Relaxed structures: PtSi on InGaAs2(001)

The contact is strained to fit the semiconductor's face, in one or more orientations, and the learned potential PET-MAD chose the terminations. DFT then relaxed each cell, with the semiconductor's middle held.

A periodic cell with two interfaces (As52Ga24In32Pt60Si50), relaxed in r2SCAN:
218
Lattice="4.1541 4.1541 0 -12.4624 12.4624 0 -1.2191 0.8938 42.5722" pbc="T T T"
As -2.077 4.154 0
As 2.077 4.154 0
As -6.231 8.308 0
As -2.077 8.308 0
As -10.385 12.462 0
As -6.231 12.462 0
In -2.077 2.077 1.597
In -6.231 6.231 1.597
In -2.077 6.231 1.597
In -10.385 10.385 1.597
In -6.231 10.385 1.597
In -10.385 14.54 1.597
As 0 2.077 3.195
As -4.154 6.231 3.195
As 0 6.231 3.195
As -8.308 10.385 3.195
As -4.154 10.385 3.195
As -8.308 14.539 3.195
Ga -4.154 4.154 4.557
Ga 0 4.154 4.557
Ga -8.308 8.308 4.557
Ga -4.154 8.308 4.557
Ga -12.462 12.462 4.557
Ga -8.308 12.462 4.557
As -2.073 4.13 5.936
As 2.078 4.175 5.94
As -6.229 8.314 5.9
As -2.072 8.321 5.92
As -10.399 12.482 5.928
As -6.234 12.463 5.891
In -2.053 6.231 7.501
In -6.229 6.257 7.515
In -10.419 10.375 7.487
In -6.233 10.394 7.486
In -10.416 14.565 7.547
In -2.069 2.077 7.596
As -4.129 6.293 9.077
As -8.327 10.369 9.051
As -4.173 10.469 9.081
As -8.318 14.472 9.105
As 0.007 2.118 9.226
As -0.028 6.261 9.183
Ga -4.164 8.398 10.407
Ga -4.189 4.25 10.466
Ga -8.341 8.373 10.496
Ga -12.396 12.394 10.453
Ga -8.293 12.368 10.467
Ga -0.029 4.228 10.634
As 2.184 4.116 11.829
As -6.197 8.265 11.766
As -2.104 8.495 11.8
As -10.357 12.263 11.89
As -6.287 12.489 11.875
As -2.247 4.288 11.999
In -5.887 10.32 13.355
In -10.398 14.418 13.36
In -2.515 6.528 13.481
In -5.941 6.301 13.591
In -6.839 14.48 13.677
In -0.891 0.887 14.066
In 0.841 7.228 14.113
As -8.319 8.482 14.427
Pt -3.87 10.296 15.41
Pt -4.238 7.293 15.539
Pt -8.754 15.135 15.476
Pt 0.776 2.292 15.719
Pt -1.372 7.675 15.711
Pt -1.716 4.828 15.778
Pt 1.147 5.19 15.783
Pt -6.716 9.875 15.847
Pt -9.128 12.326 15.755
Pt -6.277 12.793 15.802
Si -11.351 12.527 16.338
Si -3.945 5.137 16.363
Si -6.413 7.614 16.377
Si -1.414 2.64 16.501
Si -8.905 10.208 16.645
Si -3.087 8.652 17.17
Si 1.987 3.564 17.331
Si -0.495 6.122 17.38
Si -5.527 11.127 17.449
Si -8.005 13.558 17.387
Pt -3.341 10.799 18.343
Pt -8.325 15.769 18.332
Pt -4.63 7.046 18.375
Pt -0.895 8.352 18.387
Pt 0.351 2.054 18.507
Pt -2.142 4.551 18.537
Pt 1.654 5.808 18.511
Pt -7.163 9.551 18.593
Pt -9.646 11.996 18.583
Pt -5.88 13.312 18.584
Si 0.049 4.204 19.447
Si -2.475 6.735 19.379
Si -4.926 9.175 19.404
Si -9.92 14.183 19.436
Si -7.465 11.698 19.515
Si -5.705 5.82 20.213
Si -0.728 0.798 20.264
Si -3.228 3.29 20.267
Si -8.212 8.245 20.292
Si -10.725 10.793 20.364
Pt -1.234 7.724 21.211
Pt -3.714 10.197 21.243
Pt 0.884 2.38 21.339
Pt -1.577 4.851 21.319
Pt 1.272 5.228 21.303
Pt -4.087 7.373 21.284
Pt -6.577 9.841 21.346
Pt -6.203 12.703 21.328
Pt -8.746 15.232 21.273
Pt -9.082 12.37 21.405
Si -1.329 2.709 22.335
Si -3.81 5.221 22.272
Si -6.305 7.671 22.309
Si -8.782 10.19 22.352
Si -11.313 12.688 22.359
Si -0.594 6.132 23.119
Si -3.08 8.62 23.113
Si 1.906 3.63 23.177
Si -5.559 11.087 23.162
Si -8.04 13.603 23.183
Pt 1.54 5.867 24.136
Pt -0.919 8.362 24.068
Pt -3.398 10.825 24.147
Pt 0.281 2.038 24.19
Pt -2.21 4.549 24.166
Pt -4.702 7.061 24.167
Pt -7.184 9.514 24.233
Pt -9.666 12.002 24.222
Pt -5.886 13.32 24.155
Pt -8.396 15.815 24.165
Si -2.464 6.709 25.133
Si -0.01 4.209 25.195
Si -4.985 9.207 25.198
Si -7.417 11.672 25.214
Si -9.951 14.161 25.188
Si -0.722 0.801 26.024
Si -3.205 3.334 26.025
Si -5.696 5.8 25.99
Si -10.664 10.731 26.047
Si -8.177 8.302 26.083
Pt -4.11 7.392 26.936
Pt -1.234 7.756 26.907
Pt -3.667 10.228 26.941
Pt 0.9 2.389 26.991
Pt 1.287 5.248 26.968
Pt -9.071 12.318 26.996
Pt -6.188 12.717 27.041
Pt -8.669 15.201 26.966
Pt -1.6 4.887 27.128
Pt -6.56 9.867 27.183
Si -1.322 2.741 28.068
Si -3.788 5.263 28.076
Si -11.266 12.715 28.109
Si -6.268 7.726 28.157
Si -8.752 10.15 28.206
Si 1.884 3.655 28.858
Si -3.006 8.606 28.86
Si -8.047 13.474 28.893
Si -0.722 6.192 28.967
Si -5.696 10.967 29.167
Pt -4.497 7.021 29.712
Pt -3.435 10.748 29.729
Pt -9.609 11.865 29.735
Pt -8.422 15.704 29.736
Pt 0.319 2.091 29.78
Pt 1.512 5.865 29.774
Pt -0.879 8.361 29.764
Pt -5.943 13.185 29.864
Pt -2.346 4.901 30.196
Pt -7.26 9.474 30.194
As -0.091 4.293 30.986
As -9.892 13.965 31.047
As -4.908 9.108 31.094
In -0.92 0.685 31.784
In -7.322 11.603 31.908
In -6.864 14.759 31.898
In -3.39 3.19 32.036
In -3.34 6.626 32.119
In -7.479 7.51 32.241
In 0.864 2.87 33.033
As -5.372 7.077 33.837
As -1.267 7.111 33.758
As -9.343 11.308 33.808
As -5.402 11.337 33.836
As -1.498 2.867 34.077
As -9.236 15.531 34.051
Ga -9.457 9.223 35.231
Ga -5.34 9.209 35.189
Ga -1.307 9.197 35.225
Ga -1.291 5.098 35.254
Ga -9.482 13.31 35.277
Ga 2.877 5.011 35.503
As -3.364 5.048 36.615
As -7.403 9.202 36.622
As -3.321 9.19 36.636
As -7.399 13.365 36.631
As 0.745 5.039 36.697
As -11.565 13.369 36.675
In 0.858 2.971 38.249
In -3.296 7.125 38.249
In 0.858 7.125 38.249
In -7.45 11.279 38.249
In -3.296 11.279 38.249
In -7.45 15.433 38.249
As -1.219 2.971 39.847
As -5.373 7.125 39.847
As -1.219 7.125 39.847
As -9.527 11.279 39.847
As -5.373 11.279 39.847
As -9.527 15.433 39.847
Ga -1.219 5.048 41.209
Ga 2.935 5.048 41.209
Ga -5.373 9.202 41.209
Ga -1.219 9.202 41.209
Ga -9.527 13.356 41.209
Ga -5.373 13.356 41.209

A periodic cell with two interfaces (As32Ga17In16Pt32Si31), relaxed in r2SCAN:
128
Lattice="8.3083 0 0 0 8.3083 0 -4.0699 4.0212 37.8794" pbc="T T T"
As 2.077 0 0
As 6.231 0 0
As 2.077 4.154 0
As 6.231 4.154 0
In 2.077 2.077 1.597
In 6.231 2.077 1.597
In 2.077 6.231 1.597
In 6.231 6.231 1.597
As 0 2.077 3.195
As 4.154 2.077 3.195
As 0 6.231 3.195
As 4.154 6.231 3.195
Ga 0 4.154 4.557
Ga 4.154 4.154 4.557
Ga 0 8.308 4.557
Ga 4.154 8.308 4.557
As 6.229 4.157 5.886
As 2.078 8.302 5.884
As 2.077 4.144 5.951
As 6.229 8.3 5.951
In 2.075 2.015 7.519
In 6.243 2.124 7.506
In 6.215 6.177 7.529
In 2.081 6.274 7.511
As -0.002 2.044 9.113
As 4.164 2.079 9.105
As 0.003 6.226 9.103
As 4.139 6.217 9.135
Ga 0.311 4.149 10.466
Ga 3.687 4.12 10.518
Ga -0.513 8.276 10.51
Ga 4.465 8.327 10.503
As 6.213 3.953 11.331
As 2.007 8.183 11.332
Pt 1.97 4.001 12.351
Pt 6.135 8.213 12.378
Ga 5.325 5.873 12.65
Si 1.317 1.745 12.736
Si 5.927 2.238 12.911
Si 1.721 6.393 12.886
Pt -0.511 5.5 12.958
Pt 3.644 9.678 13.014
Pt -0.452 9.675 14.227
Si 0.325 3.739 14.347
Pt 3.551 5.549 14.312
Si 4.468 7.857 14.338
Si -0.401 7.258 14.505
Si 3.799 3.14 14.554
Pt 6.163 3.855 14.774
Pt 1.977 8.045 14.765
Pt 1.924 3.965 16.086
Si 5.237 5.783 16.123
Pt 6.087 8.134 16.053
Si 1.092 9.938 16.159
Si 5.891 2.224 16.427
Pt -0.617 5.623 16.427
Si 1.734 6.385 16.409
Pt 3.547 9.784 16.461
Si 0.28 3.727 17.923
Pt 3.641 5.504 17.874
Si 4.445 7.881 17.905
Pt -0.525 9.656 17.871
Si 3.786 3.089 18.178
Pt 6.17 3.899 18.219
Si -0.369 7.236 18.155
Pt 2.021 8.04 18.216
Pt 1.882 4.008 19.649
Pt 6.039 8.158 19.637
Si 5.257 5.782 19.715
Si 1.097 9.931 19.71
Si 5.888 2.287 19.955
Pt -0.634 5.633 20.017
Si 1.736 6.443 19.955
Pt 3.514 9.792 20.026
Pt 3.619 5.526 21.419
Pt -0.536 9.676 21.416
Si 0.233 3.719 21.454
Si 4.391 7.877 21.451
Si 3.798 3.078 21.759
Pt -2.163 3.938 21.81
Si -0.356 7.227 21.757
Pt 1.992 8.09 21.811
Pt 1.867 3.978 23.114
Pt -2.285 8.134 23.113
Si 5.267 5.778 23.319
Si 1.11 9.928 23.318
Si 1.733 6.468 23.537
Si -2.42 10.627 23.541
Pt -0.619 5.662 23.693
Pt 3.535 9.821 23.692
Pt 3.532 5.608 24.897
Pt -0.623 9.761 24.897
Si 0.255 3.732 25.005
Si 4.413 7.887 25.003
Si 3.906 3.277 25.176
Si -0.253 7.43 25.174
Pt -2.145 3.905 25.496
Pt 2.009 8.06 25.489
As 2.041 3.955 26.573
As -2.114 8.107 26.578
In -2.003 5.556 27.633
In 2.151 9.71 27.628
In 2.185 6.457 27.655
In -1.97 10.61 27.657
As 0.071 6.107 29.218
As 4.261 6.113 29.24
As 0.109 10.267 29.239
As 4.223 10.259 29.218
Ga 0.135 4.043 30.597
Ga 4.185 4.025 30.591
Ga 0.032 8.18 30.591
Ga 4.289 8.196 30.598
As -1.995 4.022 31.931
As 2.159 8.176 31.932
As 2.162 4.022 31.992
As -1.992 8.177 31.991
In -1.993 6.098 33.557
In 2.161 6.098 33.557
In -1.993 10.252 33.557
In 2.161 10.252 33.557
As 0.084 6.098 35.154
As 4.238 6.098 35.154
As 0.084 10.252 35.154
As 4.238 10.252 35.154
Ga 0.084 4.021 36.517
Ga 4.238 4.021 36.517
Ga 0.084 8.175 36.517
Ga 4.238 8.175 36.517

A periodic cell with two interfaces (As42Ga25In26Pt61Si50), relaxed in r2SCAN:
204
Lattice="4.1541 4.1541 0 -12.4624 12.4624 0 -3.2248 -0.0616 39.4192" pbc="T T T"
As -2.077 4.154 0
As 2.077 4.154 0
As -6.231 8.308 0
As -2.077 8.308 0
As -10.385 12.462 0
As -6.231 12.462 0
In -2.077 2.077 1.597
In -6.231 6.231 1.597
In -2.077 6.231 1.597
In -10.385 10.385 1.597
In -6.231 10.385 1.597
In -10.385 14.54 1.597
As 0 2.077 3.195
As -4.154 6.231 3.195
As 0 6.231 3.195
As -8.308 10.385 3.195
As -4.154 10.385 3.195
As -8.308 14.54 3.195
Ga -4.154 4.154 4.557
Ga 0 4.154 4.557
Ga -8.308 8.308 4.557
Ga -4.154 8.308 4.557
Ga -12.462 12.462 4.557
Ga -8.308 12.462 4.557
As -6.265 8.28 5.896
As -2.091 8.319 5.934
As -10.35 12.419 5.916
As -6.244 12.44 5.905
As -2.078 4.151 5.97
As 2.087 4.215 5.951
In -6.551 10.339 7.441
In -6.32 6.246 7.544
In -10.343 10.327 7.542
In -10.187 14.539 7.456
In -1.966 6.256 7.556
In -2.136 2.115 7.678
As 0.19 1.994 8.979
As -4.155 6.541 8.986
As -8.214 14.567 9.236
As -0.071 6.243 9.398
As -3.874 10.913 9.604
As -8.81 10.192 9.724
Pt -6.341 10.534 9.979
Ga -4.468 8.601 10.242
Ga 0.599 4.02 10.254
Ga -8.845 12.52 10.366
Ga -12.048 13.265 11.124
Ga -4.506 5.661 11.238
Ga -6.985 8.408 11.267
Ga -2.196 3.202 11.441
Pt -0.561 7.327 11.854
Pt -2.857 9.804 11.923
Pt -5.345 12.447 11.856
Pt -8.033 14.97 11.908
Pt 2.155 4.831 12.03
Pt -9.939 12.868 12.568
Pt -0.023 2.957 12.678
Pt -4.95 7.855 12.668
Pt -7.409 10.561 12.691
Pt -2.49 5.35 12.756
Si -4.943 10.447 13.118
Si -7.386 12.974 13.084
Si 0.051 5.401 13.184
Si -2.458 7.845 13.188
Si -9.967 15.28 13.21
Si -8.773 9.104 13.992
Si -11.296 11.525 14.037
Si -3.896 3.981 14.056
Si -6.314 6.502 14.098
Si -1.304 1.526 14.188
Pt -6.144 9.231 14.927
Pt -8.669 11.74 14.899
Pt -11.231 14.139 14.911
Pt -1.166 4.176 15.001
Pt -3.733 6.698 14.957
Pt -8.239 7.17 15.385
Pt -10.69 9.595 15.38
Pt -3.263 2.124 15.465
Pt -5.765 4.578 15.454
Pt -13.195 12.009 15.505
Si 0.77 3.63 16.243
Si -1.771 6.119 16.226
Si -4.253 8.638 16.221
Si -6.746 11.147 16.196
Si -9.248 13.635 16.204
Si -4.495 5.87 17.14
Si -6.982 8.398 17.104
Si -9.467 10.897 17.08
Si -11.979 13.354 17.143
Si -1.986 3.377 17.158
Pt -2.09 0.776 17.801
Pt -4.621 3.28 17.801
Pt -7.113 5.78 17.767
Pt -9.587 8.271 17.77
Pt -12.055 10.711 17.816
Pt -0.021 2.856 18.517
Pt -2.528 5.339 18.495
Pt -5.044 7.834 18.477
Pt -7.553 10.339 18.464
Pt -10.031 12.829 18.466
Si 0.107 5.485 19.149
Si -2.419 7.981 19.13
Si -4.92 10.464 19.12
Si -7.392 12.92 19.137
Si -9.853 15.444 19.163
Si -1.312 1.57 20.089
Si -3.827 4.047 20.075
Si -6.334 6.541 20.067
Si -8.838 9.03 20.073
Si -11.311 11.526 20.087
Pt -1.169 4.221 20.81
Pt -3.692 6.684 20.758
Pt -6.212 9.177 20.754
Pt -8.734 11.659 20.753
Pt -11.133 14.173 20.811
Pt -3.233 2.125 21.401
Pt -5.77 4.589 21.39
Pt -8.277 7.07 21.385
Pt -10.81 9.554 21.401
Pt -13.23 12.119 21.422
Si 0.797 3.685 22.123
Si -1.739 6.172 22.113
Si -4.26 8.628 22.085
Si -6.778 11.113 22.065
Si -9.223 13.58 22.159
Si -4.502 5.888 23
Si -7.035 8.349 23.035
Si -9.52 10.785 23.022
Si -1.98 3.438 23.08
Si -11.921 13.36 23.082
Pt -4.575 3.261 23.723
Pt -7.093 5.738 23.717
Pt -9.727 8.158 23.709
Pt -2.084 0.84 23.774
Pt -12.13 10.761 23.752
Pt -5.038 7.849 24.287
Pt -7.603 10.279 24.298
Pt 0.038 2.927 24.352
Pt -2.577 5.448 24.366
Pt -9.94 12.703 24.352
Si -4.932 10.399 25.004
Si 0.084 5.5 25.107
Si -2.434 7.926 25.093
Si -7.518 12.903 25.118
Si -9.851 15.501 25.16
Si -6.309 6.561 26.037
Si -1.153 1.791 26.083
Si -3.698 4.251 26.112
Si -11.339 11.517 26.123
Si -8.387 9.659 26.463
Pt -11.132 14.005 26.51
Pt -6.106 9.059 26.613
Pt -1.281 4.274 26.672
Pt -3.914 6.714 26.704
Pt -8.366 7.32 26.989
Pt -8.995 11.918 27.002
Pt -10.616 9.431 27.133
Pt -3.226 2.183 27.19
Pt -5.761 4.47 27.217
Pt -13.3 12.253 27.321
In 0.76 3.577 28.21
In -4.067 8.984 28.388
In -6.55 11.167 28.366
In -1.52 6.278 28.651
In -9.261 14.033 28.746
In -5.096 5.849 29.36
In -9.581 10.587 29.4
In -1.161 1.271 29.547
As -3.409 2.028 30.659
As -7.401 6.129 30.666
As -11.373 14.509 30.704
As -11.734 10.354 30.812
As -7.347 10.381 30.767
As -3.016 6.131 30.852
Ga -3.174 4.018 32.135
Ga 0.876 4.126 32.096
Ga -7.399 8.216 32.068
Ga -3.167 8.277 32.138
Ga -11.608 12.433 32.18
Ga -7.396 12.426 32.156
As -5.256 4.096 33.509
As -1.14 4.073 33.52
As -5.302 8.234 33.457
As -9.453 8.26 33.491
As -13.677 12.422 33.51
As -9.492 12.405 33.5
In -1.148 2.016 35.096
In -5.302 6.17 35.096
In -1.148 6.17 35.096
In -9.456 10.324 35.096
In -5.302 10.324 35.096
In -9.456 14.478 35.096
As -3.225 2.016 36.694
As -7.379 6.17 36.694
As -3.225 6.17 36.694
As -11.533 10.324 36.694
As -7.379 10.324 36.694
As -11.533 14.478 36.694
Ga -3.225 4.093 38.057
Ga 0.929 4.093 38.057
Ga -7.379 8.247 38.057
Ga -3.225 8.247 38.057
Ga -11.533 12.401 38.057
Ga -7.379 12.401 38.057

A periodic cell with two interfaces (As52Ga24In33Pt50Si40), relaxed in r2SCAN:
199
Lattice="4.1541 8.3083 0 -8.3083 8.3083 0 2.2853 1.5073 40.0193" pbc="T T T"
As -2.077 4.154 0
As 2.077 4.154 0
As -6.231 8.308 0
As -2.077 8.308 0
As 2.077 8.308 0
As -2.077 12.462 0
In -2.077 6.231 1.597
In 2.077 6.231 1.597
In -6.231 10.385 1.597
In -2.077 10.385 1.597
In 2.077 10.385 1.597
In -2.077 14.539 1.597
As 0 2.077 3.195
As -4.154 6.231 3.195
As 0 6.231 3.195
As -4.154 10.385 3.195
As 0 10.385 3.195
As -4.154 14.539 3.195
Ga 0 4.154 4.557
Ga -4.154 8.308 4.557
Ga 0 8.308 4.557
Ga 4.154 8.308 4.557
Ga -4.154 12.462 4.557
Ga 0 12.462 4.557
As 2.073 4.139 5.918
As -2.075 4.167 5.916
As -6.238 8.302 5.935
As -2.08 8.301 5.913
As 2.083 8.314 5.93
As -2.076 12.463 5.922
In -2.07 6.238 7.526
In 2.075 6.217 7.51
In -6.273 10.381 7.541
In -2.088 10.375 7.505
In 2.119 10.409 7.52
In -2.096 14.528 7.54
As -4.146 6.217 9.126
As 0.004 6.238 9.133
As -4.167 10.378 9.115
As 0.008 10.376 9.066
As -4.185 14.496 9.13
As -0.008 2.151 9.193
Ga 0.079 8.326 10.448
Ga 4.104 8.3 10.441
Ga 0.02 12.423 10.449
Ga -4.234 8.303 10.455
Ga -4.239 12.414 10.528
Ga 0.023 4.258 10.629
As -6.312 8.352 11.807
As -2.036 8.474 11.847
As -2.095 12.467 11.774
As -2.131 3.925 11.854
As 2.106 8.171 11.927
As 2.098 4.253 12.062
In -2.313 14.512 13.382
In -6.707 10.403 13.499
In -1.647 10.585 13.561
In -0.824 7.051 13.706
In 2.118 10.132 13.691
In 2.559 6.316 13.89
In -3.134 4.855 14.092
In -4.06 8.258 14.195
Pt -0.127 2.058 15.637
Pt 0.157 10.956 15.554
Pt 0.882 7.758 15.71
Pt -0.77 14.376 15.663
Pt -3.573 15.219 15.659
Pt 1.728 4.299 15.784
Pt -0.963 5.4 15.779
Pt -1.845 8.811 15.788
Pt -2.626 11.992 15.798
Pt -5.723 9.551 15.862
Si 3.08 8.375 16.378
Si 2.274 11.664 16.399
Si -2.716 6.749 16.483
Si -4.429 13.246 16.532
Si -3.582 10.083 16.652
Si 0.78 5.918 17.328
Si -0.931 12.569 17.317
Si -1.832 15.906 17.266
Si -0.096 9.276 17.379
Si 1.494 2.631 17.482
Pt -4.176 6.339 18.41
Pt 1.685 7.967 18.423
Pt 0.836 11.323 18.373
Pt 2.516 4.693 18.545
Pt -1.428 5.334 18.542
Pt 3.527 10.281 18.478
Pt -3.935 15.274 18.46
Pt -2.263 8.648 18.581
Pt -5.016 9.625 18.57
Pt -3.12 11.95 18.602
Si -2.203 13.983 19.447
Si 0.29 4 19.486
Si -0.51 7.328 19.467
Si -1.345 10.66 19.475
Si -3.062 17.263 19.486
Si 1.932 9.807 20.244
Si 1.101 13.125 20.248
Si 2.776 6.492 20.287
Si -3.884 8.117 20.294
Si -4.73 11.453 20.327
Pt -0.032 2.151 21.339
Pt 1.81 4.434 21.335
Pt 0.997 7.786 21.275
Pt -5.658 9.4 21.327
Pt 0.179 11.087 21.272
Pt -0.664 14.396 21.269
Pt -3.333 15.455 21.348
Pt -0.862 5.503 21.359
Pt -1.682 8.818 21.379
Pt -2.512 12.132 21.37
Si 2.362 11.758 22.348
Si -4.294 13.43 22.347
Si -2.641 6.765 22.376
Si 3.205 8.446 22.36
Si -3.457 10.088 22.375
Si 1.465 2.608 23.189
Si 0.667 5.933 23.172
Si -0.131 9.269 23.176
Si -0.969 12.608 23.171
Si -1.779 15.885 23.185
Pt 2.419 4.622 24.105
Pt 1.609 7.928 24.081
Pt -5.067 9.626 24.118
Pt 0.764 11.305 24.118
Pt -3.184 11.934 24.121
Pt -1.508 5.264 24.159
Pt 4.346 6.925 24.163
Pt -2.35 8.561 24.177
Pt -0.042 14.599 24.219
Pt 3.441 10.28 24.263
Si -1.408 10.657 25.193
Si -0.554 7.347 25.315
Si 5.195 9.025 25.288
Si -2.221 13.947 25.314
Si 0.266 3.928 25.358
Si 2.796 6.602 25.981
Si -4.692 11.534 26.038
Si -3.86 8.093 26.08
Si 1.204 13.169 26.151
Si 2.254 10.127 26.373
Pt 1.966 4.639 26.933
Pt -0.8 5.508 26.857
Pt 1.189 8.021 26.871
Pt -1.708 8.874 26.916
Pt -5.572 9.511 26.904
Pt 0.239 11.174 26.88
Pt -2.52 12.105 26.932
Pt -3.378 15.549 26.962
Pt -0.613 14.395 27.099
Pt 4.259 10.794 27.461
As -3.455 10.104 28.243
As -4.224 13.493 28.195
As 3.286 8.599 28.327
In -2.474 6.788 28.614
In 0.671 6.026 29.038
In 0.034 9.473 28.961
In -1.614 16.084 28.994
In -0.093 12.517 29.226
As 0.206 3.531 29.861
In -4.007 11.835 30.275
As 0.24 7.841 30.956
As 2.182 12.049 31.105
In 3.302 7.828 31.166
As -2.162 7.679 31.271
As -1.681 11.939 31.375
As -2.279 16.007 31.479
As 2.052 3.455 31.554
Ga 2.307 9.917 32.49
Ga 2.351 5.71 32.611
Ga -1.857 5.65 32.693
Ga -1.871 9.802 32.718
Ga -1.85 13.946 32.812
Ga -6.108 9.715 32.878
As 0.248 5.685 34.04
As 0.256 9.803 34.019
As -3.953 9.819 34.087
As -3.934 13.94 34.129
As 0.245 13.969 34.103
As 4.271 9.836 34.153
In 0.208 3.584 35.696
In -3.946 7.739 35.696
In 0.208 7.739 35.696
In 4.362 7.739 35.696
In -3.946 11.893 35.696
In 0.208 11.893 35.696
As 2.285 3.584 37.294
As -1.869 7.739 37.294
As 2.285 7.739 37.294
As -1.869 11.893 37.294
As 2.285 11.893 37.294
As -1.869 16.047 37.294
Ga -1.869 5.661 38.657
Ga 2.285 5.661 38.657
Ga -6.023 9.816 38.657
Ga -1.869 9.816 38.657
Ga 2.285 9.816 38.657
Ga -1.869 13.97 38.657
